Relaxed structures from a DFT study of P on N's site at the I1 stacking fault on (0001) in AlN (P63mc)

They can include metastable forms and reference structures, such as a clean host or a free molecule. Learned potentials proposed many of the starting structures, and made any amorphous part.

A guest at one site (Al132N131P), relaxed in r2SCAN:
264
Lattice="9.3213 -5.3817 0 0 10.7633 0 -1.5536 0.8969 27.4203" pbc="T T T"
N 4.661 -2.69 1.878
N 7.769 -2.691 1.879
N 0.002 0 1.88
N 3.108 0 1.88
N 6.214 0.001 1.878
N 1.555 2.69 1.88
N 4.661 2.69 1.88
N 7.77 2.691 1.878
N 0.001 5.381 1.878
N 3.108 5.381 1.878
N 6.216 5.382 1.878
N 1.555 8.074 1.88
Al 7.769 -4.485 2.469
Al 3.108 -1.793 2.469
Al 6.215 -1.794 2.465
Al 1.555 0.897 2.471
Al 4.661 0.897 2.469
Al 7.769 0.897 2.465
Al 0.002 3.588 2.469
Al 3.107 3.588 2.469
Al 6.216 3.588 2.465
Al 1.555 6.278 2.465
Al 4.662 6.279 2.465
Al 0.001 8.97 2.469
N 7.769 -4.486 4.365
N 3.109 -1.793 4.366
N 6.215 -1.794 4.359
N 1.555 0.897 4.368
N 4.661 0.896 4.365
N 7.769 0.897 4.36
N 0.002 3.588 4.365
N 3.107 3.588 4.365
N 6.216 3.588 4.359
N 1.555 6.278 4.359
N 4.662 6.279 4.36
N 0 8.97 4.365
Al 7.767 -2.69 4.949
Al 4.663 2.692 4.949
Al 1.555 8.07 4.949
Al 4.664 -2.692 4.951
Al 0.001 0 4.957
Al 3.108 0 4.957
Al 6.217 -0.001 4.951
Al 1.555 2.691 4.957
Al 7.766 2.69 4.951
Al 0.001 5.384 4.95
Al 3.108 5.384 4.951
Al 6.213 5.38 4.95
N 4.665 -2.693 6.845
N 7.765 -2.689 6.841
N 6.219 -0.002 6.845
N 4.665 2.693 6.841
N 7.765 2.689 6.845
N 0.001 5.386 6.845
N 3.108 5.386 6.845
N 6.211 5.38 6.845
N 1.555 8.068 6.841
N 0.001 0 6.858
N 3.108 0 6.858
N 1.555 2.691 6.858
Al 7.759 -4.48 7.429
Al 6.214 -1.793 7.442
Al 1.554 0.897 7.447
Al 4.671 0.902 7.429
Al 7.769 0.897 7.442
Al -0.008 3.594 7.429
Al 3.117 3.594 7.429
Al 6.216 3.588 7.442
Al 1.555 6.278 7.442
Al 4.662 6.279 7.442
Al 0 8.959 7.429
Al 3.109 8.959 7.429
N 6.213 -1.793 9.34
N 4.679 0.905 9.319
N 7.769 0.897 9.339
N -0.015 3.599 9.319
N 3.124 3.599 9.319
N 6.217 3.589 9.34
N 1.555 6.276 9.34
N 4.662 6.279 9.339
N 7.752 6.287 9.319
N -0.001 8.951 9.319
N 3.11 8.951 9.319
N 1.554 0.897 9.365
Al 7.767 -2.689 9.932
Al 3.146 -0.022 9.878
Al 6.219 0 9.935
Al 1.555 2.735 9.878
Al 4.664 2.692 9.932
Al 7.766 2.687 9.935
Al -0.001 5.386 9.935
Al 3.11 5.386 9.935
Al 6.211 5.381 9.935
Al 1.555 8.07 9.932
Al 4.664 8.069 9.935
Al -0.037 10.741 9.878
N 4.667 -2.694 11.834
N 7.772 -2.693 11.836
N 3.157 -0.028 11.756
N 6.22 -0.003 11.834
N 1.555 2.748 11.756
N 4.658 2.689 11.836
N 7.764 2.688 11.834
N 0.001 5.388 11.834
N 3.108 5.388 11.834
N 6.21 5.379 11.834
N 1.554 8.076 11.836
N -0.048 10.735 11.756
Al 1.554 0.897 12.08
Al 3.112 -1.796 12.431
Al 6.216 -1.794 12.434
Al 4.666 0.895 12.431
Al 7.769 0.897 12.427
Al 0.001 3.593 12.431
Al 3.108 3.593 12.431
Al 6.215 3.588 12.434
Al 1.555 6.279 12.434
Al 4.662 6.279 12.427
Al 7.764 6.277 12.431
Al -0.003 8.967 12.431
P 1.554 0.897 14.297
N 7.769 0.897 14.338
N 4.662 6.279 14.338
N 6.204 -1.787 14.353
N 4.745 0.902 14.351
N 6.227 3.595 14.353
N -0.045 3.658 14.351
N 3.154 3.658 14.351
N 1.555 6.265 14.353
N 7.685 6.284 14.351
N -0.037 8.895 14.351
N 3.146 8.895 14.351
Al 4.652 -0.891 14.965
Al 7.732 -0.86 14.96
Al 6.265 1.807 14.96
Al -0.226 1.925 15.04
Al 3.335 1.925 15.04
Al 1.555 4.474 14.965
Al 4.698 4.522 14.96
Al 7.779 4.491 14.965
Al -0.013 7.126 14.96
Al 3.122 7.126 14.96
Al 6.165 7.189 14.96
Al 1.554 9.605 15.04
N 4.657 -0.894 16.869
N 7.758 -0.888 16.864
N -0.05 1.824 16.916
N 3.159 1.824 16.916
N 6.228 1.799 16.864
N 1.554 4.479 16.869
N 4.672 4.493 16.864
N 7.774 4.488 16.869
N -0.001 7.163 16.864
N 3.11 7.163 16.864
N 6.203 7.181 16.864
N 1.554 9.808 16.916
Al 1.554 0.897 17.388
Al 6.212 -1.791 17.459
Al 4.685 0.894 17.483
Al 7.769 0.897 17.467
Al -0.008 3.61 17.483
Al 3.117 3.61 17.483
Al 6.219 3.59 17.459
Al 1.554 6.275 17.459
Al 4.662 6.279 17.467
Al 7.745 6.276 17.483
Al -0.014 8.951 17.483
Al 3.123 8.951 17.483
N 1.555 0.897 19.319
N 3.118 -1.8 19.372
N 6.217 -1.795 19.358
N 4.672 0.892 19.372
N 7.769 0.897 19.363
N 0 3.599 19.372
N 3.109 3.599 19.372
N 6.213 3.587 19.358
N 1.555 6.281 19.358
N 4.662 6.279 19.363
N 7.759 6.274 19.372
N -0.009 8.964 19.372
Al 1.555 -0.892 19.931
Al 0.005 1.792 19.931
Al 3.104 1.792 19.931
Al 6.212 -3.586 19.957
Al 4.667 -0.899 19.959
Al 7.766 -0.895 19.957
Al 6.218 1.796 19.957
Al 1.555 4.491 19.959
Al 4.665 4.487 19.957
Al 7.764 4.482 19.959
Al 0.001 7.172 19.957
Al 3.108 7.172 19.957
N 1.555 -0.895 21.834
N 0.003 1.793 21.834
N 3.106 1.793 21.834
N 6.214 -3.586 21.85
N 4.663 -0.898 21.851
N 7.766 -0.896 21.85
N 6.217 1.796 21.85
N 1.555 4.487 21.851
N 4.664 4.486 21.85
N 7.767 4.484 21.851
N 0.002 7.174 21.85
N 3.107 7.174 21.85
Al 7.771 -4.483 22.432
Al 3.106 -1.792 22.432
Al 6.215 -1.793 22.441
Al 1.554 0.897 22.428
Al 4.659 0.899 22.432
Al 7.769 0.897 22.44
Al 0.001 3.585 22.432
Al 3.108 3.586 22.432
Al 6.216 3.588 22.441
Al 1.554 6.278 22.441
Al 4.662 6.279 22.44
Al 0.003 8.971 22.432
N 7.77 -4.484 24.329
N 3.107 -1.793 24.329
N 6.215 -1.794 24.334
N 1.554 0.897 24.326
N 4.661 0.898 24.329
N 7.769 0.897 24.334
N 0.001 3.587 24.329
N 3.108 3.587 24.329
N 6.215 3.588 24.335
N 1.554 6.279 24.335
N 4.662 6.279 24.334
N 0.002 8.97 24.329
Al 6.216 -3.588 24.92
Al 1.554 -0.896 24.918
Al 4.66 -0.896 24.918
Al 7.77 -0.897 24.92
Al 0.002 1.794 24.918
Al 3.107 1.794 24.918
Al 6.214 1.794 24.92
Al 1.554 4.483 24.918
Al 4.661 4.484 24.92
Al 7.77 4.486 24.918
Al 0.001 7.177 24.92
Al 3.108 7.177 24.92
N 6.216 -3.588 26.816
N 1.554 -0.896 26.814
N 4.661 -0.897 26.815
N 7.77 -0.897 26.816
N 0.001 1.794 26.814
N 3.107 1.794 26.814
N 6.215 1.794 26.815
N 1.554 4.484 26.814
N 4.661 4.485 26.816
N 7.769 4.486 26.814
N 0.001 7.177 26.816
N 3.108 7.176 26.815
Al 3.108 -1.793 27.403
Al 6.215 -1.794 27.403
Al -1.552 0.897 27.405
Al 1.554 0.897 27.405
Al 4.661 0.897 27.403
Al 0.001 3.587 27.405
Al 3.107 3.587 27.404
Al 6.216 3.588 27.403
Al -1.553 6.278 27.403
Al 1.555 6.278 27.403
Al 4.662 6.279 27.403
Al 0.001 8.971 27.404

A guest at one site (Al132N131P), relaxed in r2SCAN:
264
Lattice="9.3213 -5.3817 0 0 10.7633 0 -1.5536 0.8969 27.4203" pbc="T T T"
N 4.661 -2.691 1.869
N 7.768 -2.69 1.874
N 0.001 0 1.873
N 3.107 0 1.874
N 6.215 0 1.868
N 1.554 2.691 1.877
N 4.661 2.692 1.874
N 7.768 2.691 1.869
N -0.001 5.381 1.874
N 3.108 5.381 1.873
N 6.214 5.381 1.868
N 1.554 8.073 1.868
Al 6.212 -1.792 2.46
Al 1.554 0.896 2.465
Al 4.663 0.896 2.457
Al 7.766 0.898 2.46
Al 0 3.588 2.465
Al 3.108 3.588 2.465
Al 6.217 3.589 2.46
Al 1.554 6.281 2.457
Al 4.663 6.28 2.46
Al 7.766 6.278 2.457
Al 0.001 8.967 2.46
Al 3.107 8.967 2.46
N 4.664 0.895 4.349
N 1.554 6.283 4.349
N 7.765 6.277 4.349
N 6.21 -1.791 4.354
N 1.554 0.896 4.364
N 7.764 0.899 4.354
N -0.001 3.588 4.364
N 3.108 3.588 4.364
N 6.219 3.591 4.354
N 4.665 6.281 4.354
N 0.001 8.965 4.354
N 3.107 8.965 4.354
Al 7.758 -2.695 4.937
Al 3.116 -0.006 4.937
Al 1.554 2.691 4.95
Al 4.671 2.686 4.937
Al -0.001 5.392 4.937
Al 3.108 5.392 4.937
Al -0.008 10.757 4.937
Al 4.661 -2.691 4.951
Al 6.214 0 4.951
Al 7.768 2.691 4.951
Al 6.215 5.382 4.951
Al 1.554 8.072 4.951
N 4.661 -2.691 6.847
N 7.751 -2.698 6.827
N 3.123 -0.011 6.827
N 4.678 2.683 6.827
N 7.768 2.691 6.847
N -0.002 5.401 6.827
N 3.11 5.401 6.827
N 1.554 8.072 6.85
N -0.015 10.752 6.827
N 6.214 0 6.85
N 1.554 2.691 6.862
N 6.215 5.382 6.85
Al 7.769 -4.484 7.443
Al 6.21 -1.793 7.443
Al 1.554 0.857 7.383
Al 4.66 0.898 7.443
Al 7.765 0.901 7.443
Al -0.034 3.608 7.383
Al 3.142 3.608 7.383
Al 6.219 3.589 7.443
Al 1.554 6.277 7.443
Al 4.664 6.282 7.443
Al -0.001 8.965 7.443
Al 3.109 8.965 7.443
N 6.207 -1.788 9.341
N 1.554 0.844 9.256
N 7.759 0.9 9.341
N -0.045 3.614 9.256
N 3.153 3.614 9.256
N 6.222 3.594 9.341
N 4.67 6.282 9.341
N 0.002 8.96 9.341
N 3.106 8.96 9.341
N 7.781 -4.477 9.351
N 4.648 0.904 9.351
N 1.554 6.264 9.351
Al 1.554 2.691 9.608
Al 4.661 -2.691 9.935
Al 7.767 -2.677 9.938
Al 3.096 -0.008 9.938
Al 6.205 0.005 9.938
Al 4.662 2.705 9.938
Al 7.768 2.691 9.935
Al -0.013 5.376 9.938
Al 3.12 5.376 9.938
Al 6.224 5.387 9.938
Al 1.554 8.062 9.938
Al 0.012 10.755 9.938
N 4.661 -2.691 11.837
N 7.688 -2.673 11.848
N 3.132 -0.078 11.848
N 6.194 0.012 11.843
P 1.554 2.691 11.827
N 4.741 2.709 11.848
N 7.768 2.691 11.837
N -0.055 5.442 11.848
N 3.163 5.442 11.848
N 6.235 5.393 11.843
N 1.554 8.049 11.843
N -0.024 10.685 11.848
Al 7.787 -4.474 12.434
Al 6.164 -1.772 12.444
Al 4.642 0.908 12.434
Al 7.724 0.93 12.444
Al 6.265 3.61 12.444
Al 1.554 6.257 12.434
Al 4.705 6.311 12.444
Al -0.006 8.915 12.444
Al 3.114 8.915 12.444
Al 1.554 0.636 12.554
Al -0.226 3.718 12.554
Al 3.334 3.718 12.554
N 7.779 -4.478 14.352
N 6.199 -1.78 14.362
N 1.554 0.839 14.439
N 4.65 0.903 14.352
N 7.748 0.903 14.362
N -0.05 3.617 14.439
N 3.157 3.617 14.439
N 6.23 3.602 14.362
N 1.554 6.266 14.352
N 4.681 6.285 14.362
N 0.005 8.949 14.362
N 3.103 8.949 14.362
Al 6.226 -3.575 14.965
Al 4.644 -0.893 14.965
Al 7.726 -0.873 15.014
Al 0.001 1.794 14.973
Al 3.106 1.794 14.973
Al 6.202 1.807 14.965
Al 1.554 4.484 14.973
Al 4.703 4.509 15.014
Al 7.785 4.489 14.965
Al -0.005 7.159 14.965
Al 3.112 7.159 14.965
Al 1.554 9.818 15.014
N 6.219 -3.582 16.865
N 4.653 -0.896 16.865
N 7.75 -0.887 16.895
N 0 1.794 16.871
N 3.107 1.794 16.871
N 6.21 1.8 16.865
N 1.554 4.485 16.871
N 4.679 4.495 16.895
N 7.775 4.486 16.865
N -0.002 7.168 16.865
N 3.11 7.168 16.865
N 1.554 9.846 16.895
Al 7.771 -4.483 17.459
Al 6.204 -1.792 17.467
Al 1.554 0.892 17.454
Al 4.658 0.898 17.46
Al 7.761 0.905 17.467
Al -0.004 3.59 17.454
Al 3.111 3.59 17.454
Al 6.224 3.59 17.467
Al 1.554 6.276 17.459
Al 4.667 6.286 17.467
Al -0.003 8.96 17.467
Al 3.111 8.96 17.467
N 7.767 -4.485 19.355
N 6.21 -1.795 19.36
N 1.554 0.896 19.353
N 4.662 0.896 19.355
N 7.767 0.901 19.36
N -0.001 3.589 19.352
N 3.109 3.589 19.353
N 6.218 3.587 19.36
N 1.554 6.28 19.355
N 4.662 6.282 19.36
N -0.002 8.966 19.36
N 3.11 8.966 19.36
Al 6.216 -3.587 19.95
Al 1.554 -0.898 19.942
Al 4.66 -0.896 19.95
Al 7.767 -0.897 19.942
Al 0.001 1.794 19.941
Al 3.107 1.794 19.941
Al 6.213 1.794 19.95
Al 1.554 4.484 19.941
Al 4.662 4.485 19.942
Al 7.769 4.485 19.95
Al 0 7.174 19.95
Al 3.107 7.174 19.95
N 6.215 -3.588 21.843
N 1.554 -0.897 21.839
N 4.661 -0.896 21.843
N 7.768 -0.897 21.839
N 0 1.794 21.838
N 3.107 1.794 21.838
N 6.214 1.794 21.843
N 1.554 4.485 21.838
N 4.661 4.485 21.839
N 7.769 4.485 21.843
N 0.001 7.175 21.843
N 3.107 7.175 21.843
Al 7.769 -4.484 22.431
Al 3.107 -1.794 22.43
Al 6.215 -1.793 22.43
Al 1.554 0.897 22.427
Al 4.66 0.898 22.431
Al 7.768 0.896 22.43
Al 0 3.588 22.427
Al 3.107 3.588 22.427
Al 6.214 3.588 22.43
Al 1.554 6.277 22.431
Al 4.661 6.278 22.43
Al 0.001 8.969 22.43
N 7.769 -4.484 24.325
N 3.107 -1.794 24.325
N 6.215 -1.794 24.325
N 1.554 0.897 24.323
N 4.66 0.897 24.325
N 7.768 0.896 24.325
N 0 3.588 24.323
N 3.107 3.588 24.323
N 6.214 3.588 24.325
N 1.554 6.278 24.325
N 4.661 6.279 24.325
N 0.001 8.969 24.325
Al 6.215 -3.587 24.914
Al 1.554 -0.896 24.913
Al 4.661 -0.897 24.913
Al 7.769 -0.897 24.914
Al 0.001 1.794 24.914
Al 3.107 1.794 24.913
Al 6.215 1.794 24.913
Al 1.554 4.484 24.914
Al 4.66 4.484 24.913
Al 7.768 4.485 24.913
Al 0 7.175 24.914
Al 3.107 7.175 24.913
N 6.215 -3.587 26.809
N 1.554 -0.896 26.807
N 4.661 -0.897 26.807
N 7.769 -0.897 26.81
N 0 1.795 26.809
N 3.107 1.794 26.809
N 6.215 1.794 26.807
N 1.553 4.484 26.809
N 4.66 4.484 26.807
N 7.768 4.485 26.807
N 0 7.175 26.809
N 3.107 7.175 26.807
Al 3.107 -1.794 27.395
Al 6.215 -1.793 27.398
Al -1.553 0.897 27.398
Al 1.553 0.897 27.398
Al 4.661 0.897 27.395
Al 7.768 0.897 27.398
Al 0 3.588 27.4
Al 3.107 3.588 27.398
Al 6.214 3.588 27.395
Al 1.554 6.278 27.398
Al 4.661 6.278 27.395
Al 0 8.97 27.395

A guest at one site (Al132N131P), relaxed in r2SCAN:
264
Lattice="9.3213 -5.3817 0 0 10.7633 0 -1.5536 0.8969 27.4203" pbc="T T T"
N 4.66 -2.692 1.886
N 7.769 -2.692 1.885
N 0.001 0 1.885
N 3.107 -0.001 1.884
N 6.214 -0.001 1.886
N 1.554 2.689 1.885
N 4.66 2.69 1.884
N 7.769 2.69 1.886
N 0 5.38 1.886
N 3.107 5.38 1.886
N 6.215 5.381 1.886
N 1.554 8.072 1.884
Al 7.769 -4.486 2.475
Al 3.107 -1.794 2.474
Al 6.215 -1.795 2.473
Al 1.554 0.896 2.475
Al 4.66 0.896 2.474
Al 7.768 0.896 2.474
Al 0 3.586 2.475
Al 3.107 3.586 2.474
Al 6.214 3.587 2.473
Al 1.554 6.278 2.473
Al 4.661 6.278 2.474
Al 0.001 8.969 2.474
N 7.768 -4.486 4.37
N 3.107 -1.794 4.368
N 6.215 -1.795 4.368
N 1.554 0.896 4.37
N 4.661 0.896 4.368
N 7.768 0.896 4.368
N 0 3.587 4.37
N 3.107 3.586 4.368
N 6.214 3.587 4.368
N 1.554 6.278 4.368
N 4.661 6.277 4.368
N 0 8.969 4.368
Al 4.661 -2.692 4.956
Al 7.768 -2.692 4.959
Al 3.108 -0.001 4.959
Al 6.215 -0.001 4.956
Al 1.554 2.69 4.959
Al 4.661 2.69 4.956
Al 7.768 2.69 4.956
Al 0 5.382 4.958
Al 3.107 5.381 4.956
Al 6.214 5.38 4.958
Al 1.554 8.072 4.956
Al 0 10.762 4.959
N 4.661 -2.692 6.85
N 6.215 -0.001 6.85
N 7.768 2.69 6.85
N 3.107 5.381 6.85
N 7.767 -2.691 6.854
N 3.109 -0.002 6.854
N 1.554 2.69 6.854
N 4.661 2.689 6.85
N 0 5.383 6.854
N 6.213 5.38 6.854
N 1.554 8.072 6.85
N 0 10.762 6.854
Al 6.212 -1.793 7.441
Al 1.555 0.895 7.44
Al 4.664 0.897 7.441
Al 7.766 0.898 7.441
Al 0 3.589 7.44
Al 3.11 3.588 7.441
Al 6.214 3.584 7.441
Al 1.556 6.28 7.441
Al 4.658 6.279 7.441
Al 7.766 6.277 7.44
Al 0 8.966 7.441
Al 3.108 8.966 7.441
N 6.211 -1.793 9.335
N 1.558 0.894 9.336
N 4.667 0.897 9.335
N 7.764 0.901 9.335
N 0 3.592 9.336
N 3.111 3.589 9.336
N 6.213 3.581 9.335
N 1.558 6.282 9.335
N 4.655 6.279 9.335
N 7.764 6.275 9.336
N 0 8.964 9.336
N 3.109 8.963 9.335
Al 7.764 -2.69 9.915
Al 3.118 -0.007 9.915
Al 6.217 -0.001 9.933
Al 1.557 2.692 9.915
Al 4.66 2.688 9.933
Al 7.767 2.692 9.933
Al 0 5.394 9.915
Al 3.105 5.381 9.933
Al 6.203 5.374 9.915
Al 1.555 8.074 9.933
Al 4.662 8.07 9.933
Al 0 10.758 9.915
N 7.767 -2.691 11.807
N 3.131 -0.015 11.802
N 6.223 -0.003 11.833
N 1.555 2.691 11.807
N 4.655 2.684 11.833
N 7.766 2.698 11.833
N 0 5.408 11.802
N 3.099 5.378 11.833
N 6.191 5.367 11.802
N 1.556 8.08 11.833
N 4.667 8.066 11.833
N 0 10.761 11.807
Al 3.116 -1.796 12.424
Al 6.222 -1.799 12.428
Al 1.58 0.881 12.357
Al 4.667 0.889 12.424
Al 7.771 0.905 12.424
Al 0 3.618 12.357
Al 3.1 3.583 12.428
Al 6.206 3.586 12.424
Al 1.55 6.286 12.424
Al 4.655 6.271 12.424
Al 7.741 6.262 12.357
Al 0 8.977 12.428
N 1.593 0.874 14.246
N 0 3.632 14.246
N 7.729 6.255 14.246
N 3.12 -1.796 14.335
N 6.227 -1.802 14.348
N 4.668 0.886 14.335
N 7.773 0.907 14.335
N 3.094 3.58 14.348
N 6.202 3.586 14.335
N 1.549 6.289 14.335
N 4.654 6.268 14.335
N 0 8.984 14.348
Al 0 1.793 14.648
Al 1.566 -0.892 14.94
Al 4.672 -0.904 14.95
Al 7.779 -0.89 14.94
Al 3.108 1.779 14.94
Al 6.214 1.793 14.938
Al 1.542 4.492 14.94
Al 4.649 4.477 14.95
Al 7.756 4.49 14.94
Al 0 7.188 14.95
Al 3.107 7.175 14.938
Al 6.213 7.161 14.94
P 0 1.793 16.849
N 6.214 1.793 16.838
N 3.107 7.175 16.838
N 4.68 -0.909 16.856
N 7.742 -0.82 16.85
N 3.188 1.777 16.85
N 7.714 4.423 16.85
N 4.641 4.473 16.856
N 1.58 4.562 16.85
N 0 7.197 16.856
N 6.134 7.158 16.85
N 1.608 9.804 16.85
Al 6.235 -1.806 17.447
Al 4.713 0.879 17.448
Al 7.757 0.95 17.449
Al 3.087 3.575 17.447
Al 6.174 3.551 17.449
Al 1.565 6.331 17.449
Al 4.609 6.26 17.449
Al 3.148 8.933 17.449
Al 0 8.992 17.447
Al 1.787 0.761 17.553
Al 0 3.857 17.553
Al 7.534 6.143 17.553
N 6.222 -1.799 19.356
N 1.607 0.865 19.422
N 4.674 0.891 19.354
N 7.766 0.91 19.354
N 0 3.649 19.422
N 3.099 3.582 19.356
N 6.203 3.578 19.354
N 7.714 6.247 19.422
N 1.556 6.292 19.354
N 4.648 6.273 19.354
N 0 8.978 19.356
N 3.118 8.96 19.354
Al 4.666 -0.901 19.949
Al 0 1.793 19.89
Al 4.655 4.481 19.949
Al 0 7.181 19.949
Al 7.751 -0.877 19.979
Al 3.134 1.798 19.979
Al 6.214 1.793 19.958
Al 1.571 4.505 19.979
Al 7.759 4.459 19.979
Al 3.107 7.175 19.958
Al 6.188 7.179 19.979
Al 1.563 9.84 19.979
N 4.659 -0.897 21.848
N 0 1.793 21.817
N 4.662 4.485 21.848
N 0 7.173 21.848
N 7.757 -0.891 21.866
N 3.119 1.799 21.866
N 6.214 1.793 21.853
N 1.565 4.491 21.866
N 7.767 4.471 21.866
N 3.107 7.175 21.853
N 6.203 7.181 21.866
N 1.554 9.852 21.866
Al 7.771 -4.484 22.424
Al 3.111 -1.797 22.449
Al 1.551 0.898 22.424
Al 4.665 0.894 22.449
Al 7.768 0.901 22.449
Al 0 3.583 22.424
Al 6.21 3.585 22.449
Al 1.554 6.282 22.449
Al 4.657 6.275 22.449
Al 6.209 -1.791 22.453
Al 3.113 3.59 22.453
Al 0 8.962 22.453
N 7.769 -4.485 24.327
N 3.11 -1.796 24.342
N 6.213 -1.794 24.344
N 1.553 0.897 24.327
N 4.663 0.894 24.342
N 7.769 0.899 24.342
N 0 3.585 24.327
N 3.109 3.588 24.344
N 6.211 3.586 24.342
N 1.553 6.281 24.342
N 4.659 6.276 24.342
N 0 8.967 24.344
Al 1.554 -0.896 24.924
Al 4.661 -0.898 24.934
Al 7.77 -0.899 24.924
Al 0 1.793 24.92
Al 3.106 1.791 24.924
Al 6.214 1.793 24.932
Al 1.551 4.483 24.924
Al 4.66 4.484 24.934
Al 7.767 4.486 24.924
Al 0 7.175 24.934
Al 3.107 7.175 24.932
Al 6.216 7.173 24.924
N 1.554 -0.897 26.82
N 4.661 -0.898 26.826
N 7.769 -0.898 26.82
N 0 1.793 26.817
N 3.106 1.792 26.82
N 6.214 1.793 26.825
N 1.552 4.483 26.82
N 4.661 4.484 26.826
N 7.768 4.485 26.82
N 0 7.175 26.826
N 3.107 7.175 26.825
N 6.215 7.174 26.82
Al 3.106 -1.794 27.412
Al 6.216 -1.796 27.41
Al -1.553 0.897 27.41
Al 1.553 0.897 27.409
Al 4.66 0.897 27.412
Al 0 3.586 27.41
Al 3.106 3.586 27.41
Al 6.215 3.587 27.412
Al -1.553 6.276 27.412
Al 1.554 6.277 27.412
Al 4.662 6.278 27.412
Al 0 8.97 27.41
